Relaxed structures from a DFT study of Si substituting for Co at the coincidence interface of B20 CoSi(001) with O-terminated α-quartz SiO2(0001)

They can include metastable forms and reference structures, such as a clean host or a free molecule. Learned potentials proposed many of the starting structures, and made any amorphous part.

A periodic cell (Co63Si65), relaxed in r2SCAN:
128
Lattice="0 8.7648 8.7648 8.7648 0 8.7648 8.7648 8.7648 0" pbc="T T T"
Co 5.019 5.026 0.641
Si 0.658 0.658 0.659
Co 3.751 2.855 1.541
Co 8.15 7.314 1.507
Co 10.287 8.22 2.701
Co 5.931 3.746 2.831
Co 1.539 3.752 2.857
Si 5.059 5.886 2.877
Co 5.896 8.102 2.855
Si 9.448 10.346 3.04
Si 3.701 3.701 3.703
Co 2.829 5.931 3.747
Co 7.218 5.945 3.721
Si 8.065 8.089 3.7
Co 2.855 1.54 3.753
Co 7.201 10.311 3.75
Co 5.026 0.639 5.021
Co 0.639 5.019 5.028
Co 5.023 5.024 5.025
Co 9.399 5.032 5.011
Co 5.009 9.4 5.034
Co 9.404 9.382 5.048
Si 5.886 2.876 5.061
Si 5.876 7.25 5.073
Si 10.264 7.254 5.066
Si 10.287 11.646 5.096
Co 3.745 2.829 5.932
Co 8.102 2.853 5.898
Si 2.875 5.06 5.888
Si 7.249 5.072 5.878
Co 3.719 7.219 5.947
Co 8.114 7.213 5.926
Co 12.499 7.208 5.925
Si 7.246 9.444 5.898
Si 11.649 9.443 5.899
Co 8.121 11.587 5.932
Co 5.945 3.72 7.22
Co 10.311 3.749 7.203
Si 9.444 5.897 7.248
Co 5.924 8.114 7.214
Co 10.311 8.119 7.213
Co 14.683 8.13 7.198
Co 5.923 12.5 7.21
Co 10.313 12.497 7.221
Si 5.071 5.876 7.251
Co 1.505 8.15 7.316
Si 5.064 10.264 7.256
Si 9.446 10.267 7.267
Si 13.838 10.274 7.256
Si 9.439 14.631 7.259
Si 8.089 3.698 8.067
Co 2.853 5.897 8.104
Co 7.213 5.925 8.116
Co 11.587 5.931 8.123
Si 3.698 8.065 8.091
Si 8.075 8.076 8.077
Si 12.452 8.073 8.074
Co 7.211 10.311 8.121
Co 11.596 10.312 8.125
Si 12.469 12.447 8.077
Si 8.072 12.452 8.075
Co 7.197 14.683 8.132
Co 7.314 1.506 8.152
Co 2.699 10.287 8.222
Si 10.345 3.039 9.45
Co 5.032 5.01 9.401
Co 9.382 5.047 9.406
Si 5.896 7.247 9.445
Si 10.266 7.265 9.447
Si 14.631 7.257 9.441
Co 5.046 9.405 9.384
Co 9.402 9.402 9.404
Co 13.772 9.414 9.392
Si 5.897 11.65 9.444
Si 10.269 11.631 9.45
Si 14.662 11.628 9.431
Co 9.39 13.772 9.415
Si 10.308 15.876 9.449
Co 8.22 2.699 10.289
Si 7.254 5.064 10.266
Si 11.645 5.095 10.289
Co 3.748 7.202 10.313
Co 8.119 7.212 10.313
Co 12.496 7.22 10.315
Si 3.038 9.449 10.347
Si 7.265 9.446 10.268
Si 11.631 9.448 10.271
Si 15.876 9.448 10.31
Co 8.123 11.596 10.313
Co 12.51 11.589 10.313
Si 7.254 13.839 10.275
Si 11.657 13.806 10.272
Co 5.93 8.122 11.588
Co 10.312 8.123 11.598
Si 5.094 10.287 11.647
Si 9.448 10.269 11.632
Co 10.311 12.511 11.59
Co 14.714 12.491 11.575
Si 13.832 14.642 11.636
Si 9.429 14.663 11.63
Si 9.443 5.898 11.651
Si 13.806 10.27 11.659
Si 8.075 12.469 12.448
Co 7.208 5.923 12.501
Si 8.073 8.072 12.454
Si 12.447 8.076 12.471
Co 7.22 10.313 12.498
Co 11.588 10.312 12.512
Si 12.458 12.458 12.46
Si 16.832 12.467 12.465
Co 11.573 14.715 12.492
Si 12.463 16.833 12.468
Si 10.273 7.254 13.84
Co 9.413 9.39 13.774
Si 14.641 11.634 13.834
Si 10.27 11.658 13.807
Co 13.777 13.778 13.779
Si 14.645 16.015 13.82
Si 7.257 9.44 14.633
Si 11.634 13.832 14.643
Si 16.015 13.819 14.647
Co 8.13 7.197 14.684
Si 11.628 9.429 14.664
Co 12.49 11.573 14.716
Si 9.447 10.309 15.877
Si 13.819 14.646 16.017
Si 12.466 12.463 16.834
Si 16.787 16.788 16.789

A periodic cell (Co80O84Si117), relaxed in r2SCAN with the first 53 atoms held:
281
Lattice="8.7644 0 0 -4.3822 17.5288 0 0.4487 0.4788 22.386" pbc="T T T"
Si 4.961 2.106 0.055
Si 5.24 7.024 0.192
Co 1.742 8.999 0.379
Si 0.798 11.449 0.407
Si 0.875 2.585 0.453
Si -3.545 15.672 0.505
Si 0.904 15.664 0.513
Co 1.72 0.313 0.612
Co 6.08 4.742 0.554
Co 1.71 4.808 0.555
Si 0.775 6.864 0.585
Co 6.117 9.206 0.722
Co 1.696 13.531 0.729
Co 6.09 0.322 0.773
Co -2.66 13.545 0.801
Si -0.496 4.602 1.247
Si 8.269 0.207 1.279
Si -0.508 8.976 1.32
Si 3.877 13.313 1.329
Si 3.868 0.141 1.441
Co 3.057 2.437 1.383
Si 3.843 4.599 1.356
Co -1.408 6.84 1.446
Co 3.075 6.915 1.446
Si 3.875 9.056 1.356
Co -1.292 11.284 1.366
Si -0.504 13.457 1.439
Co 7.423 2.461 1.516
Co 2.893 11.208 1.535
Co -1.381 15.606 1.588
Co 3.031 15.618 1.562
Si 5.923 9.866 20.24
Si 1.779 1.91 20.289
Si 1.935 6.838 20.293
Si 1.665 12.05 20.29
Si -2.712 14.77 20.303
Si 1.408 17.558 20.334
Si 5.902 5.007 20.362
O 5.599 11.293 20.96
O 2.257 5.487 21.055
O 2.32 0.68 21.152
O 5.605 1.396 21.216
O 0.958 2.953 21.24
O -2.026 13.551 21.185
O 5.63 6.295 21.336
O 5.339 15.816 21.296
O 1.158 16.252 21.252
O 1.503 8 21.426
O 6.083 8.739 21.401
O 1.635 10.843 21.438
O 1.351 13.187 21.415
O 6.093 3.86 21.544
Si -2.283 12.115 22.076
Co 0.836 1.567 2.685
Co 5.189 1.591 2.736
Si 1.704 3.8 2.689
Si 6.033 3.793 2.653
Co 0.834 5.944 2.711
Co 5.179 5.953 2.688
Si 1.685 8.199 2.693
Si 6.035 8.171 2.73
Co 0.753 10.286 2.696
Co 5.193 10.337 2.79
Si -2.736 12.512 2.777
Si 1.656 12.564 2.791
Co 0.803 14.725 2.843
Co 5.154 14.709 2.786
Si -2.722 16.945 2.783
Si 1.686 16.941 2.813
Si -1.336 5.952 3.527
Si 3.059 5.979 3.544
Si -1.362 10.351 3.54
Si 3.05 1.589 3.559
Si 7.441 1.589 3.568
Co -0.409 3.727 3.595
Co 3.93 3.717 3.603
Co -0.451 8.096 3.616
Co 3.934 8.118 3.636
Si 3.037 10.352 3.587
Si -1.352 14.732 3.648
Si 3.04 14.732 3.633
Co -0.465 12.479 3.673
Co 3.91 12.483 3.68
Co -0.453 16.874 3.701
Co 3.945 16.884 3.675
Co 1.738 0.274 4.939
Co 6.134 0.263 4.944
Si 0.871 2.401 4.948
Si 5.255 2.4 4.936
Co 1.747 4.637 4.873
Co 6.122 4.629 4.857
Si 0.87 6.779 4.93
Si 5.244 6.766 4.922
Co 1.712 9.026 4.888
Co 6.097 9.021 4.902
Si 0.844 11.157 4.966
Si 5.228 11.168 4.983
Co -2.659 13.402 4.955
Co 1.714 13.404 4.965
Si -3.53 15.56 5.013
Si 0.861 15.569 5.035
Si -0.505 4.595 5.725
Si 3.878 4.585 5.733
Si -0.528 8.978 5.74
Si 3.855 0.213 5.836
Si 8.248 0.208 5.822
Co 3.014 2.432 5.832
Co 7.394 2.456 5.8
Co -1.388 6.821 5.774
Co 3.002 6.838 5.806
Si 3.852 8.976 5.766
Co -1.396 11.226 5.84
Co 2.965 11.213 5.848
Si -0.52 13.357 5.821
Si 3.86 13.357 5.814
Co -1.39 15.62 5.883
Co 2.997 15.616 5.879
Co 0.767 1.54 7.094
Co 5.211 1.519 7.063
Si 1.687 3.741 7.116
Co 0.821 5.907 7.069
Co 5.189 5.904 7.064
Si 1.674 8.14 7.145
Si 6.034 8.132 7.115
Co 0.797 10.282 7.107
Co 5.157 10.28 7.103
Co 0.795 14.676 7.143
Co 5.152 14.701 7.146
Si 6.083 3.725 7.161
Si -2.749 12.527 7.2
Si 1.668 12.561 7.234
Si -2.717 16.934 7.216
Si 1.686 16.956 7.285
Co 3.941 3.744 7.912
Co -0.426 3.76 7.947
Si 3.037 5.955 7.932
Si 7.449 5.963 7.914
Co -0.483 8.077 7.939
Si -1.347 10.336 7.948
Si 3.02 10.297 7.943
Si -1.35 14.676 7.926
Si 7.398 1.531 7.983
Co 3.881 12.47 8.032
Si 2.955 14.684 7.955
Si 3.177 1.604 8.07
Co 3.879 8.095 8.074
Co -0.532 12.455 8.149
Co -0.44 16.88 8.139
Co 3.901 16.896 8.128
Co 1.694 0.41 9.213
Co 6.154 4.694 9.2
Co 6.136 9.059 9.221
Co 1.703 4.647 9.253
Si 5.28 6.781 9.326
Si 0.933 11.227 9.28
Co -2.79 13.427 9.315
Si 0.812 6.797 9.423
Co 1.637 9.009 9.392
Co 1.672 16.006 9.413
Si 0.785 2.45 9.513
Si 5.247 11.144 9.477
Co 5.41 0.851 9.594
Co 1.848 13.363 9.578
Si -2.79 15.764 9.716
Co 7.201 2.633 9.862
Si 4.024 4.667 9.917
Co 3.897 14.997 9.86
Co -0.58 15.052 9.969
Co 3.089 2.523 10.103
Co -1.36 6.891 10.138
Si -0.539 8.919 10.057
Co 2.981 11.056 10.07
Si -0.504 4.692 10.163
Co 2.963 6.682 10.215
Si 4.005 9.032 10.171
Si 3.138 17.572 10.2
Si -0.979 12.879 10.404
Si -0.893 17.586 10.491
Si 4.023 12.924 10.636
Si 1.676 14.781 11.28
Si 5.661 2.109 11.386
Si 1.907 5.088 11.405
Si 1.783 9.989 11.52
O 4.012 8.014 11.575
O 3.792 17.689 11.728
O 0.225 4.909 11.887
O -1.151 12.277 11.918
O 4.233 2.704 12.009
O 7.106 6.716 12.013
O 0.165 15.065 11.985
O 0.245 10.171 12.099
O -1.149 17.261 12.122
O 4.353 12.878 12.258
O 2.523 14.748 12.687
O 6.518 1.89 12.785
O 2.553 4.521 12.786
Si -0.656 5.937 12.94
O 2.442 9.512 12.94
Si -0.527 11.261 13.018
Si 7.864 1.009 13.084
Si 3.657 8.467 13.121
Si -0.494 16.118 13.067
Si 3.655 3.474 13.334
Si 3.644 13.801 13.372
O 0.353 1.927 13.566
O 0.507 6.825 13.64
O 4.912 9.191 13.783
O -1.563 10.425 13.908
O 0.488 12.103 13.934
O 7.415 4.965 14.024
O 3.098 7.26 14.032
O 4.74 14.747 14.045
O -1.486 15.262 14.001
O 0.606 16.83 13.985
O 4.825 4.271 14.071
O 2.909 2.39 14.25
O 3.128 17.541 14.304
O 2.976 12.84 14.478
Si 1.425 2.018 14.793
Si 1.659 7.008 14.762
Si 6.087 9.65 14.779
Si 6.154 4.566 14.947
Si -2.68 14.673 14.915
Si 1.607 12.263 15.091
Si 1.775 17.092 15.061
O -2.398 13.159 15.432
O 1.501 0.571 15.48
O 6.632 8.322 15.534
O 1.792 5.667 15.626
O 1.268 8.264 15.7
O 1.938 10.83 15.733
O 6.535 3.228 15.752
O 2.1 15.719 15.838
O 1.035 3.147 15.882
O 5.835 5.801 15.935
O 5.546 10.688 15.891
O 5.666 0.733 16.065
O 1.047 13.302 16.197
O -2.919 15.561 16.228
Si 6.14 7.224 16.632
Si 1.494 9.566 16.624
Si 5.895 12.109 16.582
Si 1.405 4.505 16.678
Si -3.002 17.087 16.727
Si 6.011 2.127 16.816
Si 1.492 14.686 16.92
O 4.764 7.718 17.324
O 4.544 12.594 17.324
O 0.116 9.95 17.374
O 4.694 2.697 17.538
O 0.086 4.92 17.506
O 4.351 17.271 17.493
O -1.658 11.912 17.649
O 0.183 15.353 17.572
O 2.684 4.364 17.651
O 7.303 7.049 17.741
O 2.657 9.281 17.696
O -1.706 17.303 17.659
O 7.195 1.886 17.879
O 2.646 14.354 18.002
Si 3.833 8.456 18.416
Si -0.622 10.933 18.42
Si 3.779 3.575 18.538
Si -0.531 5.99 18.546
Si 3.796 13.354 18.541
Si -0.673 16.381 18.489
Si 8.166 0.804 18.588
O 0.704 1.549 19.133
O 0.339 17.455 19.138
O 4.728 9.52 19.238
O 0.466 11.826 19.228
O 4.743 4.635 19.325
O 0.656 6.782 19.28
O 4.918 14.174 19.336
O 3.199 7.393 19.438
O -1.438 9.999 19.458
O 3.052 12.265 19.502
O -1.507 15.445 19.496
O 3.051 2.634 19.592
O 7.299 5.195 19.602
O 2.911 17.57 19.718

A periodic cell (Co80O84Si117), relaxed in r2SCAN with the first 53 atoms held:
281
Lattice="8.7644 0 0 -4.3822 17.5288 0 0.4487 0.4788 22.386" pbc="T T T"
Si 4.961 2.106 0.055
Si 5.24 7.024 0.192
Co 1.742 8.999 0.379
Si 0.798 11.449 0.407
Si 0.875 2.585 0.453
Si -3.545 15.672 0.505
Si 0.904 15.664 0.513
Co 1.72 0.313 0.612
Co 6.08 4.742 0.554
Co 1.71 4.808 0.555
Si 0.775 6.864 0.585
Co 6.117 9.206 0.722
Co 1.696 13.531 0.729
Co 6.09 0.322 0.773
Co -2.66 13.545 0.801
Si -0.496 4.602 1.247
Si 8.269 0.207 1.279
Si -0.508 8.976 1.32
Si 3.877 13.313 1.329
Si 3.868 0.141 1.441
Co 3.057 2.437 1.383
Si 3.843 4.599 1.356
Co -1.408 6.84 1.446
Co 3.075 6.915 1.446
Si 3.875 9.056 1.356
Co -1.292 11.284 1.366
Si -0.504 13.457 1.439
Co 7.423 2.461 1.516
Co 2.893 11.208 1.535
Co -1.381 15.606 1.588
Co 3.031 15.618 1.562
Si 5.923 9.866 20.24
Si 1.779 1.91 20.289
Si 1.935 6.838 20.293
Si 1.665 12.05 20.29
Si -2.712 14.77 20.303
Si 1.408 17.558 20.334
Si 5.902 5.007 20.362
O 5.599 11.293 20.96
O 2.257 5.487 21.055
O 2.32 0.68 21.152
O 5.605 1.396 21.216
O 0.958 2.953 21.24
O -2.026 13.551 21.185
O 5.63 6.295 21.336
O 5.339 15.816 21.296
O 1.158 16.252 21.252
O 1.503 8 21.426
O 6.083 8.739 21.401
O 1.635 10.843 21.438
O 1.351 13.187 21.415
O 6.093 3.86 21.544
Si -2.283 12.115 22.076
Co 0.835 1.568 2.686
Co 5.187 1.591 2.736
Si 1.703 3.802 2.685
Si 6.033 3.796 2.65
Co 0.834 5.948 2.707
Co 5.182 5.957 2.683
Si 1.685 8.205 2.689
Si 6.037 8.178 2.728
Co 0.75 10.292 2.697
Co 5.194 10.342 2.793
Si -2.736 12.517 2.78
Si 1.658 12.571 2.799
Co 0.802 14.725 2.85
Co 5.148 14.712 2.788
Si -2.725 16.945 2.785
Si 1.682 16.94 2.814
Si -1.334 5.957 3.523
Si 3.062 5.983 3.537
Si -1.361 10.365 3.547
Si 3.046 1.591 3.557
Si 7.44 1.59 3.565
Co -0.411 3.731 3.591
Co 3.929 3.723 3.597
Co -0.449 8.105 3.616
Co 3.935 8.124 3.634
Si 3.039 10.36 3.586
Si 3.032 14.736 3.644
Co -0.465 12.491 3.684
Co 3.908 12.487 3.684
Si -1.355 14.74 3.652
Co -0.454 16.878 3.704
Co 3.937 16.887 3.678
Co 1.727 0.276 4.944
Co 6.123 0.274 4.943
Si 0.867 2.406 4.943
Si 5.251 2.414 4.93
Co 1.748 4.644 4.863
Co 6.124 4.636 4.854
Si 0.875 6.788 4.919
Si 5.251 6.774 4.914
Co 1.724 9.038 4.882
Co 6.095 9.031 4.898
Co -2.67 13.415 4.948
Si 0.84 11.169 4.967
Si 5.235 11.178 4.995
Co 1.702 13.413 4.991
Si -3.544 15.567 5.016
Si 0.847 15.564 5.058
Si -0.503 4.607 5.717
Si 3.884 4.595 5.726
Si -0.542 8.988 5.739
Si 3.849 0.232 5.832
Si 8.243 0.217 5.824
Co 3.003 2.45 5.818
Co 7.394 2.467 5.79
Co -1.382 6.828 5.763
Co 3.012 6.836 5.79
Si 3.861 8.982 5.767
Co 2.954 11.222 5.85
Si -0.525 13.396 5.836
Si 3.859 13.357 5.812
Co -1.394 11.24 5.865
Co -1.39 15.646 5.879
Co 2.977 15.625 5.904
Co 0.762 1.554 7.1
Co 5.172 1.562 7.052
Si 1.693 3.769 7.095
Co 0.825 5.92 7.051
Co 5.206 5.917 7.055
Si 1.688 8.128 7.131
Si 6.054 8.153 7.097
Co 0.797 10.234 7.061
Co 5.149 10.288 7.119
Si 6.082 3.748 7.156
Si -2.75 12.552 7.214
Co 5.141 14.732 7.153
Si -2.743 16.944 7.227
Si 1.667 17.011 7.22
Si 1.612 12.477 7.332
Co 0.828 14.731 7.254
Si 7.366 1.608 7.944
Co -0.409 3.786 7.942
Co 3.938 3.762 7.905
Si 3.054 5.961 7.916
Si 7.464 5.997 7.916
Co -0.456 8.098 7.937
Si 2.972 10.279 7.929
Si 3.009 14.586 7.944
Si -1.436 14.718 7.913
Co 3.899 8.076 8.04
Si -1.255 10.428 8.041
Co 3.862 12.458 8.002
Co -0.56 12.618 8.044
Si 3.134 1.644 8.053
Co -0.438 16.874 8.208
Co 3.845 16.925 8.217
Co 1.703 0.381 9.237
Co 1.713 4.684 9.229
Co 6.183 4.708 9.195
Co 6.129 9.054 9.173
Si 5.316 6.8 9.32
Si 0.832 6.808 9.414
Co 1.758 8.902 9.386
Co 0.637 11.059 9.446
Si 5.209 11.123 9.448
Co -2.825 13.4 9.367
Si 1.452 15.872 9.407
Co 5.88 0.574 9.514
Si 0.861 2.49 9.482
Co 1.801 13.223 9.629
Si -3.064 15.716 9.574
Co -0.396 14.592 9.817
Co 7.318 2.644 9.884
Si 4.056 4.687 9.91
Si -0.519 9.11 10.005
Co 2.904 11.055 9.978
Co 3.512 15.046 9.998
Co 3.045 2.568 10.129
Co -1.315 6.99 10.134
Si 4.014 9.028 10.145
Si 8.282 0.543 10.223
Si -0.484 4.751 10.155
Co 2.997 6.685 10.213
Si 3.659 0.279 10.379
Si -0.929 12.482 10.387
Si 4.008 12.922 10.586
Si 5.787 2.006 11.33
Si 1.948 5.077 11.388
Si 1.601 9.973 11.414
Si 1.694 14.45 11.419
O 4.044 8.062 11.575
O 4.029 17.676 11.832
O 4.327 2.639 11.923
O 0.258 4.936 11.874
O 0.193 14.986 11.908
O -0.997 17.217 11.929
O 7.167 6.78 11.997
O -1.217 12.119 11.987
O 0.141 9.914 12.218
O 4.281 12.688 12.209
O 2.599 4.442 12.736
O 6.561 1.784 12.776
O 2.501 9.711 12.779
Si -0.633 5.959 12.929
O 2.408 14.433 12.88
Si -0.442 16.09 12.955
Si 7.937 0.983 13.142
Si 3.642 8.612 13.077
Si -0.519 11.14 13.071
Si 3.72 3.397 13.257
Si 3.685 13.579 13.41
O 0.351 1.983 13.638
O 0.525 6.817 13.655
O 4.901 9.307 13.771
O 0.611 11.995 13.854
O 4.791 14.602 13.933
O -1.484 15.291 13.898
O 0.66 16.783 13.893
O 4.863 4.216 14.012
O 7.415 4.979 13.994
O 3.057 7.431 14.012
O -1.511 10.425 14.096
O 2.961 2.319 14.176
O 3.176 17.496 14.337
O 3.127 12.632 14.581
Si 1.486 2.037 14.8
Si 1.67 7.04 14.767
Si 6.055 9.656 14.837
Si -2.645 14.649 14.834
Si 6.166 4.542 14.915
Si 1.777 17.066 15.026
Si 1.662 12.17 15.079
O -2.347 13.158 15.425
O 1.525 0.598 15.501
O 6.55 8.283 15.534
O 1.895 5.693 15.607
O 6.555 3.206 15.724
O 1.201 8.22 15.759
O 1.915 10.754 15.775
O 2.076 15.708 15.832
O 1.152 3.186 15.877
O 5.812 5.755 15.922
O 5.635 0.726 15.996
O 5.521 10.685 15.961
O 1.078 13.27 16.118
O -2.943 15.569 16.11
Si 6.102 7.176 16.632
Si 5.913 12.125 16.588
Si 1.474 4.552 16.67
Si 1.458 9.515 16.678
Si -2.99 17.064 16.699
Si 6.013 2.099 16.777
Si 1.486 14.643 16.888
O 4.731 7.661 17.337
O 4.571 12.63 17.328
O 0.086 9.921 17.415
O 4.711 2.684 17.524
O 0.133 4.954 17.475
O 4.382 17.227 17.506
O 0.172 15.282 17.563
O -1.685 17.238 17.625
O 2.728 4.405 17.667
O 7.282 7.021 17.727
O 2.628 9.236 17.741
O -1.643 11.931 17.659
O 7.205 1.827 17.823
O 2.632 14.326 17.982
Si 3.833 8.431 18.433
Si -0.627 10.941 18.436
Si 3.799 3.563 18.531
Si -0.525 5.987 18.534
Si 3.796 13.357 18.542
Si -0.655 16.338 18.477
Si 8.178 0.776 18.576
O 0.702 1.542 19.132
O 0.355 17.42 19.121
O 4.745 9.508 19.222
O 0.473 11.835 19.223
O 4.756 4.617 19.326
O 0.657 6.789 19.275
O 4.901 14.192 19.346
O 3.222 7.38 19.475
O -1.432 10.014 19.484
O 3.056 12.264 19.504
O -1.498 15.431 19.501
O 3.05 2.621 19.572
O 7.305 5.187 19.593
O 2.913 17.572 19.718

A periodic cell (Co80O84Si117), relaxed in r2SCAN with the first 53 atoms held:
281
Lattice="8.7644 0 0 -4.3822 17.5288 0 0.4487 0.4788 22.386" pbc="T T T"
Si 4.961 2.106 0.055
Si 5.24 7.024 0.192
Co 1.742 8.999 0.379
Si 0.798 11.449 0.407
Si 0.875 2.585 0.453
Si -3.545 15.672 0.505
Si 0.904 15.664 0.513
Co 1.72 0.313 0.612
Co 6.08 4.742 0.554
Co 1.71 4.808 0.555
Si 0.775 6.864 0.585
Co 6.117 9.206 0.722
Co 1.696 13.531 0.729
Co 6.09 0.322 0.773
Co -2.66 13.545 0.801
Si -0.496 4.602 1.247
Si 8.269 0.207 1.279
Si -0.508 8.976 1.32
Si 3.877 13.313 1.329
Si 3.868 0.141 1.441
Co 3.057 2.437 1.383
Si 3.843 4.599 1.356
Co -1.408 6.84 1.446
Co 3.075 6.915 1.446
Si 3.875 9.056 1.356
Co -1.292 11.284 1.366
Si -0.504 13.457 1.439
Co 7.423 2.461 1.516
Co 2.893 11.208 1.535
Co -1.381 15.606 1.588
Co 3.031 15.618 1.562
Si 5.923 9.866 20.24
Si 1.779 1.91 20.289
Si 1.935 6.838 20.293
Si 1.665 12.05 20.29
Si -2.712 14.77 20.303
Si 1.408 17.558 20.334
Si 5.902 5.007 20.362
O 5.599 11.293 20.96
O 2.257 5.487 21.055
O 2.32 0.68 21.152
O 5.605 1.396 21.216
O 0.958 2.953 21.24
O -2.026 13.551 21.185
O 5.63 6.295 21.336
O 5.339 15.816 21.296
O 1.158 16.252 21.252
O 1.503 8 21.426
O 6.083 8.739 21.401
O 1.635 10.843 21.438
O 1.351 13.187 21.415
O 6.093 3.86 21.544
Si -2.283 12.115 22.076
Co 0.839 1.571 2.684
Co 5.19 1.597 2.733
Si 1.707 3.804 2.689
Si 6.037 3.8 2.653
Co 0.837 5.948 2.712
Co 5.183 5.957 2.689
Si 1.688 8.204 2.696
Si 6.039 8.177 2.733
Co 0.752 10.289 2.698
Co 5.193 10.339 2.792
Si -2.737 12.514 2.777
Si 1.653 12.567 2.788
Co 0.798 14.73 2.837
Co 5.155 14.714 2.782
Si -2.721 16.948 2.78
Si 1.686 16.945 2.809
Si -1.331 5.96 3.529
Si 3.064 5.986 3.544
Si -1.361 10.361 3.547
Si 3.052 1.597 3.558
Si 7.447 1.597 3.564
Co -0.406 3.735 3.596
Co 3.932 3.726 3.602
Co -0.446 8.105 3.624
Co 3.938 8.126 3.644
Si 3.04 10.359 3.588
Si 3.042 14.736 3.623
Co -0.47 12.491 3.676
Co 3.91 12.485 3.679
Si -1.356 14.741 3.652
Co -0.459 16.882 3.697
Co 3.948 16.892 3.669
Co 1.741 0.279 4.935
Co 6.136 0.28 4.932
Si 0.878 2.41 4.946
Si 5.26 2.417 4.929
Co 1.754 4.645 4.874
Co 6.13 4.639 4.858
Si 0.879 6.789 4.933
Si 5.252 6.776 4.925
Co 1.724 9.042 4.895
Co 6.096 9.035 4.908
Co -2.677 13.418 4.947
Co 1.707 13.418 4.95
Si 0.841 11.17 4.963
Si 5.231 11.18 4.995
Si -3.526 15.567 5.02
Si 0.848 15.581 5.017
Si -0.497 4.607 5.728
Si 3.888 4.593 5.735
Si 3.86 0.222 5.834
Si 8.257 0.224 5.811
Co 3.018 2.445 5.827
Co 7.401 2.471 5.79
Co -1.376 6.833 5.778
Co 3.011 6.84 5.806
Si -0.529 8.993 5.751
Si 3.858 8.989 5.783
Si -0.555 13.391 5.82
Si 3.85 13.376 5.808
Co 2.994 15.646 5.829
Co -1.4 11.224 5.852
Co 2.97 11.228 5.85
Co -1.392 15.628 5.907
Co 5.22 1.543 7.047
Co 0.775 1.544 7.096
Si 1.697 3.75 7.119
Co 0.833 5.914 7.071
Co 5.205 5.913 7.065
Si 6.051 8.153 7.101
Co 0.809 10.272 7.085
Co 5.153 10.307 7.128
Co 0.791 14.719 7.116
Si 6.099 3.744 7.17
Si 1.695 8.146 7.151
Si 1.602 12.531 7.202
Si -2.741 12.567 7.214
Co 5.162 14.701 7.159
Si -2.704 16.944 7.204
Si 1.679 16.973 7.257
Si 7.398 1.548 7.944
Co 3.95 3.755 7.917
Si -1.292 6.002 7.929
Si 3.048 5.955 7.934
Si 2.906 14.729 7.861
Co -0.413 3.777 7.956
Co -0.439 8.108 7.954
Si 2.972 10.327 7.968
Si -1.24 10.411 8.028
Co 3.804 12.529 8.038
Co -0.546 12.566 7.982
Si 3.178 1.614 8.058
Co 3.893 8.08 8.053
Si -1.266 14.737 8.097
Co -0.444 16.894 8.128
Co 3.915 16.869 8.16
Co 1.703 0.383 9.212
Co 6.178 4.724 9.208
Co 6.151 9.036 9.178
Co 1.711 4.654 9.259
Si 5.317 6.798 9.32
Si 0.84 6.819 9.434
Co 1.752 8.967 9.4
Si 5.232 11.082 9.391
Co -2.701 13.396 9.384
Co 1.771 16.122 9.418
Si 0.79 2.431 9.509
Si -3.091 15.747 9.497
Co 5.406 0.895 9.554
Co 0.643 11.182 9.596
Si 2.13 12.998 9.729
Co 7.214 2.627 9.838
Co 3.78 14.652 9.806
Si 4.041 4.675 9.922
Co 0.107 13.918 9.911
Si -0.493 9.12 10.022
Co 3.083 2.524 10.1
Co -1.308 6.995 10.143
Co 3.057 11.018 10.098
Si 7.6 0.223 10.168
Si -0.496 4.728 10.158
Co 2.984 6.674 10.233
Si 4.051 8.969 10.182
Si -0.867 17.673 10.434
Si -1.176 12.209 10.488
Si 4.34 12.764 10.822
Si 1.906 14.961 11.257
Si 5.672 2.138 11.362
Si 1.9 5.083 11.413
Si 1.666 9.977 11.483
O 4.053 7.989 11.603
O 3.813 17.694 11.724
O 0.204 4.919 11.882
O 0.317 14.85 11.864
O -1.125 16.985 11.926
O 4.236 2.714 11.996
O 7.149 6.792 12.004
O -1.466 11.879 12.083
O 0.195 9.904 12.271
O 4.489 12.814 12.447
O 2.643 14.754 12.699
O 6.505 1.884 12.766
O 2.523 4.495 12.796
Si -0.675 5.953 12.943
O 2.527 9.635 12.852
Si -0.446 15.885 12.903
Si 7.844 0.996 13.077
Si 3.666 8.529 13.112
Si -0.569 11.046 13.143
Si 3.629 3.445 13.33
Si 3.69 13.789 13.459
O 0.319 1.913 13.585
O 0.502 6.788 13.669
O 4.935 9.22 13.795
O -1.451 15.034 13.836
O 0.589 16.682 13.849
O 0.482 12.033 13.872
O 7.343 4.986 14
O 3.067 7.344 14.031
O 4.778 4.242 14.097
O 2.888 2.325 14.209
O -1.44 10.265 14.223
O 4.743 14.745 14.18
O 3.072 17.507 14.268
O 2.928 12.847 14.51
Si 1.406 2.001 14.793
Si 1.654 7.02 14.775
Si 6.13 4.5 14.948
Si 6.06 9.551 14.895
Si -2.595 14.587 14.896
Si 1.702 17.024 14.975
Si 1.554 12.239 15.071
O -2.393 13.063 15.426
O 1.452 0.566 15.507
O 1.834 5.69 15.649
O 6.538 8.167 15.569
O 6.537 3.125 15.676
O 1.226 8.259 15.715
O 1.903 10.82 15.737
O 1.055 3.168 15.85
O 2.045 15.681 15.796
O 5.547 0.676 15.953
O 5.815 5.652 16.034
O 5.503 10.593 16.001
O 0.968 13.281 16.167
O -2.672 15.545 16.18
Si 1.482 9.555 16.635
Si 5.889 12.047 16.606
Si 6.008 2.023 16.743
Si 1.446 4.503 16.673
Si 6.093 7.096 16.694
Si -2.929 17.041 16.723
Si 1.464 14.65 16.894
O 4.553 12.582 17.333
O 4.727 7.614 17.374
O 0.119 9.925 17.413
O 0.136 4.895 17.531
O 4.765 2.642 17.56
O 2.745 4.319 17.607
O 0.192 15.329 17.597
O 4.449 17.114 17.558
O -1.646 17.334 17.649
O 7.244 1.701 17.722
O 2.672 9.267 17.677
O -1.659 11.889 17.67
O 7.284 6.984 17.776
O 2.642 14.314 17.95
Si 3.832 8.444 18.424
Si -0.617 10.921 18.441
Si 3.82 3.535 18.522
Si 3.797 13.347 18.536
Si -0.657 16.378 18.49
Si 8.206 0.71 18.564
Si -0.514 5.951 18.566
O 0.697 1.529 19.131
O 0.351 17.454 19.136
O 4.75 9.515 19.213
O 0.469 11.832 19.229
O 4.759 4.618 19.314
O 0.661 6.778 19.28
O 4.908 14.179 19.338
O 3.201 7.413 19.473
O -1.422 9.994 19.49
O 3.053 12.266 19.506
O -1.519 15.458 19.49
O 3.052 2.624 19.578
O 7.322 5.158 19.629
O 2.914 17.556 19.716
